Relaxed structures from a DFT study of a free-standing (101) film of 6 cation layers cut from tetragonal (P42/nmc) ZrO2; indexed on a 3.6 × 3.6 × 5.2 Å cell, bare

They can include metastable forms, forms that only their symmetry keeps from distorting, and reference structures, such as a clean host or a free molecule. Many lattices were held, and may come from another functional. Learned potentials proposed many of the starting structures, and made any amorphous part.

A film (48 O and 24 Zr atoms), relaxed in r2SCAN+rVV10:
72
Lattice="7.1895 0 0 3.5947 6.3247 0 0 0 30.4" pbc="T T F"
O 3.577 0.224 6.989
O 7.178 0.225 6.991
O 5.409 3.719 7.195
O 9.004 3.722 7.194
Zr 3.606 4.67 7.811
Zr 7.202 4.67 7.812
Zr 1.84 1.407 7.929
Zr 5.435 1.413 7.931
O 3.62 2.296 8.497
O 7.216 2.298 8.497
O 5.394 5.857 8.748
O 8.987 5.859 8.746
O 3.601 4.451 9.899
O 7.198 4.451 9.9
O 1.82 1.666 10.153
O 5.416 1.667 10.152
Zr 3.618 2.564 10.748
Zr 7.213 2.564 10.748
Zr 5.409 5.686 10.807
Zr 9.003 5.685 10.805
O 3.612 0.241 11.383
O 7.207 0.24 11.383
O 5.402 3.792 11.651
O 8.997 3.792 11.651
O 3.607 2.366 12.842
O 7.201 2.366 12.842
O 5.409 5.936 13.137
O 9.004 5.936 13.136
Zr 3.612 0.489 13.715
Zr 7.207 0.489 13.715
Zr 5.41 3.628 13.739
Zr 9.005 3.628 13.739
O 3.611 4.492 14.324
O 7.206 4.492 14.324
O 1.81 1.749 14.611
O 5.404 1.749 14.611
O 3.607 0.308 15.794
O 7.201 0.308 15.794
O 5.408 3.89 16.081
O 9.003 3.89 16.081
Zr 1.814 1.568 16.69
Zr 5.408 1.568 16.69
Zr 3.611 4.754 16.665
Zr 7.206 4.754 16.665
O 3.61 2.447 17.268
O 7.205 2.447 17.268
O 5.403 6.016 17.562
O 8.998 6.016 17.562
O 3.605 4.592 18.753
O 7.2 4.592 18.753
O 1.811 1.818 19.021
O 5.406 1.818 19.021
Zr 3.609 2.699 19.597
Zr 7.203 2.699 19.597
Zr 5.406 5.819 19.657
Zr 9.001 5.819 19.657
O 3.609 0.392 20.252
O 7.204 0.392 20.252
O 5.4 3.932 20.504
O 8.994 3.932 20.504
O 3.601 2.526 21.656
O 7.196 2.526 21.656
O 5.408 6.085 21.907
O 9.003 6.085 21.907
Zr 3.618 0.651 22.473
Zr 7.213 0.65 22.473
Zr 5.399 3.714 22.593
Zr 8.994 3.714 22.593
O 3.606 4.661 23.21
O 7.201 4.661 23.21
O 1.795 1.833 23.411
O 5.39 1.833 23.411
